Relaxed structures from a DFT study of interstitial C in Si (Fd-3m)

They can include metastable forms, forms that only their symmetry keeps from distorting, and reference structures, such as a clean host or a free molecule. Many lattices were held, and may come from another functional. Learned potentials proposed many of the starting structures, and made any amorphous part.

A supercell with the defect (1 C and 216 Si atoms, charge -1, net moment 1 μB), relaxed in r2SCAN:
217
Lattice="16.3327 0 0 0 0 16.3327 0 -16.3327 0" pbc="T T T"
Si 14.14 -1.886 0.425
Si 11.704 -15.783 0.467
Si 0.659 -15.667 0.679
Si 6.132 -15.656 0.682
Si 8.931 -13.013 0.688
Si 14.276 -12.955 0.679
Si 3.399 -12.933 0.685
Si 0.678 -10.211 0.685
Si 6.143 -10.228 0.689
Si 11.572 -10.218 0.684
Si 3.382 -7.468 0.69
Si 8.848 -7.484 0.682
Si 14.288 -7.476 0.681
Si 6.126 -4.762 0.683
Si 0.583 -4.671 0.702
Si 11.586 -4.742 0.671
Si 3.39 -2.038 0.685
Si 8.873 -2.025 0.673
C 12.92 -0.675 0.97
Si 10.358 -14.439 1.992
Si 4.768 -14.293 2.041
Si 7.534 -11.615 2.027
Si 12.934 -11.582 2.045
Si 4.765 -8.847 2.039
Si 10.21 -8.85 2.041
Si 15.65 -8.841 2.04
Si 1.993 -6.075 2.023
Si 7.492 -6.119 2.046
Si 12.928 -6.111 2.041
Si 4.759 -3.399 2.04
Si 10.242 -3.372 2.049
Si 15.462 -3.213 2.001
Si 2.028 -0.677 2.047
Si 7.501 -0.684 2.04
Si 15.623 -14.322 2.054
Si 2.036 -11.576 2.05
Si 13.136 -0.886 2.708
Si 3.399 -15.652 3.402
Si 8.889 -15.67 3.39
Si 11.587 -12.972 3.393
Si 0.665 -12.948 3.402
Si 6.141 -12.938 3.398
Si 3.402 -10.207 3.402
Si 8.855 -10.222 3.399
Si 14.293 -10.211 3.401
Si 0.671 -7.466 3.396
Si 6.124 -7.484 3.401
Si 11.57 -7.482 3.399
Si 3.383 -4.753 3.396
Si 8.865 -4.748 3.396
Si 14.26 -4.713 3.394
Si 0.623 -2.009 3.397
Si 6.129 -2.041 3.399
Si 14.389 -15.559 3.646
Si 11.48 -2.145 3.646
Si 7.513 -14.303 4.746
Si 10.222 -11.593 4.746
Si 15.637 -6.092 4.74
Si 2.01 -3.383 4.739
Si 2.042 -14.293 4.771
Si 4.774 -11.569 4.755
Si 15.652 -11.571 4.767
Si 7.486 -8.854 4.756
Si 2.039 -8.834 4.753
Si 12.932 -8.845 4.758
Si 4.752 -6.119 4.754
Si 10.209 -6.127 4.768
Si 7.488 -3.402 4.764
Si 4.766 -0.679 4.758
Si 12.923 -14.233 4.864
Si 12.918 -3.477 4.885
Si 10.151 -0.676 4.859
Si 15.718 -0.669 4.884
Si 6.137 -15.655 6.114
Si 3.409 -12.927 6.117
Si 8.852 -12.934 6.121
Si 0.684 -10.203 6.115
Si 6.126 -10.208 6.123
Si 11.574 -10.217 6.113
Si 3.401 -7.483 6.121
Si 8.843 -7.492 6.119
Si 14.29 -7.473 6.111
Si 0.674 -4.755 6.118
Si 6.121 -4.766 6.116
Si 3.392 -2.039 6.11
Si 0.736 -15.642 6.202
Si 11.562 -15.649 6.169
Si 14.3 -12.89 6.182
Si 11.555 -4.825 6.202
Si 8.805 -2.052 6.18
Si 14.292 -2.048 6.167
Si 4.775 -14.29 7.473
Si 10.198 -14.283 7.508
Si 15.664 -14.279 7.512
Si 2.048 -11.563 7.477
Si 7.489 -11.57 7.48
Si 12.931 -11.54 7.514
Si 10.209 -8.856 7.473
Si 4.763 -8.845 7.483
Si 15.655 -8.836 7.47
Si 12.933 -6.165 7.526
Si 2.038 -6.12 7.478
Si 7.48 -6.13 7.48
Si 4.754 -3.401 7.47
Si 10.194 -3.416 7.513
Si 15.658 -3.411 7.508
Si 2.08 -0.684 7.523
Si 7.459 -0.681 7.515
Si 12.929 -0.683 7.513
Si 6.125 -12.929 8.842
Si 3.403 -10.206 8.847
Si 8.846 -10.207 8.841
Si 14.295 -10.184 8.85
Si 0.681 -7.485 8.84
Si 6.122 -7.487 8.848
Si 3.403 -4.764 8.84
Si 8.834 -15.65 8.859
Si 3.431 -15.65 8.857
Si 14.295 -15.648 8.858
Si 0.693 -12.915 8.854
Si 11.566 -12.919 8.857
Si 11.564 -7.516 8.861
Si 8.83 -4.778 8.86
Si 14.293 -4.778 8.861
Si 0.692 -2.047 8.859
Si 6.1 -2.047 8.852
Si 11.561 -2.049 8.862
Si 2.061 -14.283 10.201
Si 7.475 -14.286 10.213
Si 12.93 -14.283 10.208
Si 4.765 -11.569 10.207
Si 10.204 -11.559 10.211
Si 15.66 -11.548 10.2
Si 12.932 -8.852 10.215
Si 2.041 -8.844 10.207
Si 7.485 -8.849 10.208
Si 4.76 -6.124 10.209
Si 10.201 -6.143 10.206
Si 15.658 -6.136 10.214
Si 2.052 -3.409 10.212
Si 7.463 -3.41 10.205
Si 12.931 -3.41 10.212
Si 4.767 -0.68 10.215
Si 10.2 -0.68 10.212
Si 15.66 -0.681 10.208
Si 14.297 -12.911 11.549
Si 6.111 -15.65 11.569
Si 11.568 -15.65 11.565
Si 0.698 -15.646 11.551
Si 3.408 -12.927 11.578
Si 8.84 -12.924 11.565
Si 0.682 -10.201 11.578
Si 6.125 -10.21 11.571
Si 11.567 -10.197 11.568
Si 3.4 -7.485 11.572
Si 8.842 -7.494 11.579
Si 14.293 -7.503 11.567
Si 0.688 -4.772 11.566
Si 6.115 -4.768 11.581
Si 11.562 -4.781 11.556
Si 3.418 -2.045 11.566
Si 8.825 -2.047 11.553
Si 14.294 -2.043 11.564
Si 4.763 -14.29 12.943
Si 10.203 -14.283 12.913
Si 15.668 -14.273 12.891
Si 2.043 -11.566 12.936
Si 7.484 -11.57 12.936
Si 12.937 -11.548 12.906
Si 4.763 -8.848 12.931
Si 10.206 -8.85 12.943
Si 15.653 -8.847 12.945
Si 2.041 -6.127 12.939
Si 7.481 -6.129 12.938
Si 12.927 -6.149 12.906
Si 4.759 -3.405 12.947
Si 10.191 -3.414 12.893
Si 15.661 -3.408 12.913
Si 2.066 -0.676 12.903
Si 7.462 -0.683 12.908
Si 12.933 -0.679 12.918
Si 8.814 -15.65 14.242
Si 14.315 -15.626 14.24
Si 11.57 -12.898 14.242
Si 14.295 -4.8 14.239
Si 11.543 -2.061 14.237
Si 0.718 -2.045 14.241
Si 3.398 -15.653 14.299
Si 0.678 -12.931 14.291
Si 6.13 -12.931 14.305
Si 3.404 -10.205 14.299
Si 8.846 -10.216 14.304
Si 14.29 -10.213 14.301
Si 0.677 -7.479 14.307
Si 6.119 -7.49 14.299
Si 11.568 -7.484 14.298
Si 3.391 -4.763 14.309
Si 8.847 -4.762 14.289
Si 6.126 -2.042 14.3
Si 12.917 -3.451 15.549
Si 12.94 -14.246 15.565
Si 10.167 -0.684 15.563
Si 15.707 -0.663 15.555
Si 2.028 -14.294 15.663
Si 7.501 -14.3 15.651
Si 4.764 -11.57 15.659
Si 10.219 -11.583 15.65
Si 15.649 -11.583 15.665
Si 2.04 -8.845 15.659
Si 7.485 -8.85 15.658
Si 12.93 -8.847 15.658
Si 4.76 -6.125 15.659
Si 10.21 -6.112 15.66
Si 15.646 -6.106 15.655
Si 2.022 -3.396 15.658
Si 7.499 -3.399 15.662
Si 4.762 -0.681 15.659

A supercell with the defect (1 C and 64 Si atoms, charge -1, net moment 1 μB), relaxed in r2SCAN:
65
Lattice="10.8884 0 0 0 0 10.8885 0 -10.8885 0" pbc="T T T"
Si 3.253 -1.876 0.436
Si 0.812 -10.333 0.476
Si 6.119 -10.217 0.686
Si 3.392 -7.498 0.686
Si 8.902 -7.536 0.695
Si 0.699 -4.75 0.676
Si 6.06 -4.713 0.719
Si 8.861 -2.028 0.684
C 2.029 -0.667 0.964
Si 10.334 -8.972 1.98
Si 4.745 -8.869 2.049
Si 2.046 -6.122 2.041
Si 7.493 -6.125 2.024
Si 10.24 -3.378 2.048
Si 4.592 -3.235 1.989
Si 7.488 -0.681 2.045
Si 2.276 -0.917 2.691
Si 8.88 -10.216 3.383
Si 0.688 -7.519 3.38
Si 6.124 -7.491 3.388
Si 8.853 -4.759 3.384
Si 3.382 -4.723 3.389
Si 6.068 -2.015 3.384
Si 3.496 -10.117 3.626
Si 0.601 -2.151 3.63
Si 7.507 -8.85 4.739
Si 4.765 -6.1 4.725
Si 10.209 -6.147 4.735
Si 7.458 -3.394 4.718
Si 2.031 -8.791 4.837
Si 10.161 -0.669 4.833
Si 2.034 -3.481 4.873
Si 4.82 -0.673 4.86
Si 8.845 -7.487 6.115
Si 3.419 -7.445 6.131
Si 6.126 -4.763 6.108
Si 8.8 -2.059 6.126
Si 0.674 -10.202 6.158
Si 6.178 -10.199 6.157
Si 0.663 -4.836 6.164
Si 3.406 -2.053 6.161
Si 4.793 -8.818 7.462
Si 10.196 -8.834 7.496
Si 2.053 -6.142 7.497
Si 7.485 -6.123 7.482
Si 4.78 -3.417 7.496
Si 10.176 -3.43 7.46
Si 2.046 -0.68 7.499
Si 7.498 -0.683 7.49
Si 3.432 -10.176 8.81
Si 8.817 -10.207 8.836
Si 0.671 -7.464 8.839
Si 3.407 -4.8 8.832
Si 0.641 -2.067 8.802
Si 6.161 -2.059 8.836
Si 6.126 -7.475 8.865
Si 8.832 -4.769 8.867
Si 2.058 -8.8 10.142
Si 2.029 -3.439 10.12
Si 4.826 -0.655 10.131
Si 10.17 -0.685 10.14
Si 7.487 -8.843 10.22
Si 4.765 -6.122 10.23
Si 10.211 -6.119 10.219
Si 7.483 -3.408 10.237

A supercell with the defect (1 C and 64 Si atoms, charge -1, net moment 1 μB), relaxed in HSE06:
65
Lattice="10.8884 0 0 0 0 10.8885 0 -10.8885 0" pbc="T T T"
Si 3.25 -1.877 0.428
Si 0.819 -10.341 0.482
Si 6.119 -10.217 0.685
Si 3.392 -7.497 0.685
Si 8.902 -7.537 0.695
Si 0.698 -4.75 0.675
Si 6.059 -4.712 0.719
Si 8.861 -2.029 0.684
C 2.03 -0.677 0.974
Si 10.337 -8.975 1.979
Si 4.744 -8.869 2.049
Si 2.045 -6.121 2.04
Si 7.493 -6.125 2.023
Si 10.241 -3.376 2.048
Si 4.587 -3.231 1.987
Si 7.488 -0.681 2.044
Si 2.281 -0.919 2.699
Si 8.879 -10.216 3.383
Si 0.688 -7.518 3.38
Si 6.124 -7.49 3.388
Si 8.853 -4.758 3.383
Si 3.38 -4.721 3.388
Si 6.065 -2.014 3.382
Si 3.498 -10.114 3.63
Si 0.6 -2.151 3.634
Si 7.506 -8.849 4.739
Si 4.764 -6.098 4.723
Si 10.208 -6.146 4.734
Si 7.457 -3.393 4.715
Si 2.03 -8.788 4.838
Si 10.16 -0.668 4.833
Si 2.032 -3.48 4.874
Si 4.821 -0.672 4.86
Si 8.845 -7.487 6.115
Si 3.419 -7.443 6.131
Si 6.126 -4.762 6.107
Si 8.799 -2.059 6.125
Si 0.675 -10.201 6.158
Si 6.179 -10.2 6.16
Si 0.663 -4.838 6.164
Si 3.405 -2.052 6.159
Si 4.792 -8.819 7.462
Si 10.196 -8.834 7.496
Si 2.052 -6.144 7.498
Si 7.484 -6.122 7.48
Si 4.78 -3.415 7.494
Si 10.176 -3.43 7.459
Si 2.046 -0.679 7.5
Si 7.5 -0.684 7.492
Si 3.43 -10.176 8.812
Si 8.819 -10.206 8.837
Si 0.672 -7.466 8.84
Si 3.408 -4.801 8.829
Si 0.641 -2.068 8.801
Si 6.161 -2.058 8.834
Si 6.127 -7.475 8.863
Si 8.831 -4.769 8.866
Si 2.056 -8.803 10.146
Si 2.029 -3.441 10.115
Si 4.826 -0.656 10.128
Si 10.173 -0.685 10.141
Si 7.487 -8.844 10.219
Si 4.766 -6.121 10.228
Si 10.211 -6.119 10.218
Si 7.483 -3.408 10.236

A supercell with the defect (1 C and 64 Si atoms, charge -1, net moment 1 μB), relaxed in PBEsol:
65
Lattice="10.8884 0 0 0 0 10.8885 0 -10.8885 0" pbc="T T T"
Si 3.253 -1.875 0.417
Si 0.809 -10.324 0.483
Si 6.122 -10.215 0.688
Si 3.391 -7.493 0.684
Si 8.901 -7.532 0.696
Si 0.699 -4.755 0.676
Si 6.045 -4.7 0.734
Si 8.857 -2.029 0.686
C 2.041 -0.655 0.969
Si 10.33 -8.97 1.975
Si 4.744 -8.865 2.041
Si 2.046 -6.124 2.043
Si 7.49 -6.121 2.021
Si 10.238 -3.381 2.042
Si 4.567 -3.212 1.998
Si 7.487 -0.681 2.047
Si 2.31 -0.947 2.699
Si 8.88 -10.214 3.381
Si 0.682 -7.519 3.378
Si 6.124 -7.493 3.385
Si 8.853 -4.76 3.382
Si 3.381 -4.725 3.391
Si 6.06 -2.01 3.386
Si 3.506 -10.11 3.627
Si 0.601 -2.167 3.629
Si 7.506 -8.85 4.737
Si 4.769 -6.1 4.72
Si 10.206 -6.147 4.734
Si 7.456 -3.394 4.709
Si 2.023 -8.792 4.835
Si 10.167 -0.663 4.826
Si 2.034 -3.492 4.882
Si 4.821 -0.673 4.869
Si 8.843 -7.488 6.115
Si 3.424 -7.449 6.123
Si 6.128 -4.763 6.106
Si 8.804 -2.062 6.115
Si 0.677 -10.206 6.161
Si 6.182 -10.197 6.162
Si 0.658 -4.846 6.171
Si 3.402 -2.054 6.159
Si 4.794 -8.816 7.464
Si 10.195 -8.834 7.495
Si 2.057 -6.152 7.496
Si 7.484 -6.122 7.481
Si 4.781 -3.416 7.492
Si 10.173 -3.43 7.461
Si 2.048 -0.682 7.504
Si 7.507 -0.685 7.487
Si 3.432 -10.177 8.813
Si 8.819 -10.205 8.838
Si 0.666 -7.466 8.839
Si 3.41 -4.803 8.826
Si 0.638 -2.066 8.804
Si 6.166 -2.065 8.831
Si 6.124 -7.47 8.868
Si 8.827 -4.768 8.869
Si 2.059 -8.797 10.143
Si 2.025 -3.447 10.113
Si 4.838 -0.652 10.126
Si 10.169 -0.684 10.146
Si 7.487 -8.84 10.22
Si 4.767 -6.114 10.234
Si 10.21 -6.117 10.217
Si 7.478 -3.412 10.244

A supercell with the defect (1 C and 64 Si atoms, charge -1, net moment 1 μB), relaxed in RPBE:
65
Lattice="10.8884 0 0 0 0 10.8885 0 -10.8885 0" pbc="T T T"
Si 3.255 -1.877 0.423
Si 0.806 -10.324 0.485
Si 6.121 -10.215 0.686
Si 3.392 -7.495 0.684
Si 8.9 -7.532 0.696
Si 0.699 -4.753 0.675
Si 6.051 -4.704 0.731
Si 8.857 -2.029 0.685
C 2.04 -0.656 0.974
Si 10.329 -8.969 1.977
Si 4.744 -8.867 2.044
Si 2.046 -6.123 2.042
Si 7.49 -6.123 2.021
Si 10.238 -3.381 2.044
Si 4.575 -3.218 1.995
Si 7.487 -0.681 2.046
Si 2.315 -0.952 2.704
Si 8.879 -10.213 3.381
Si 0.683 -7.518 3.378
Si 6.124 -7.492 3.384
Si 8.853 -4.76 3.382
Si 3.382 -4.723 3.389
Si 6.063 -2.012 3.385
Si 3.504 -10.111 3.629
Si 0.6 -2.162 3.629
Si 7.505 -8.85 4.737
Si 4.767 -6.099 4.72
Si 10.206 -6.147 4.734
Si 7.457 -3.394 4.711
Si 2.024 -8.791 4.834
Si 10.165 -0.664 4.826
Si 2.033 -3.489 4.878
Si 4.822 -0.673 4.867
Si 8.842 -7.487 6.115
Si 3.422 -7.447 6.124
Si 6.127 -4.763 6.106
Si 8.804 -2.061 6.117
Si 0.675 -10.204 6.158
Si 6.182 -10.197 6.161
Si 0.659 -4.843 6.169
Si 3.402 -2.053 6.159
Si 4.793 -8.817 7.462
Si 10.194 -8.834 7.495
Si 2.056 -6.149 7.497
Si 7.484 -6.122 7.481
Si 4.78 -3.416 7.492
Si 10.174 -3.43 7.461
Si 2.046 -0.681 7.501
Si 7.505 -0.685 7.489
Si 3.431 -10.175 8.812
Si 8.819 -10.205 8.838
Si 0.667 -7.465 8.839
Si 3.41 -4.803 8.829
Si 0.639 -2.066 8.804
Si 6.165 -2.063 8.831
Si 6.125 -7.471 8.866
Si 8.828 -4.768 8.868
Si 2.057 -8.798 10.144
Si 2.026 -3.445 10.115
Si 4.834 -0.653 10.126
Si 10.169 -0.685 10.146
Si 7.487 -8.841 10.22
Si 4.768 -6.116 10.234
Si 10.209 -6.118 10.218
Si 7.479 -3.411 10.242
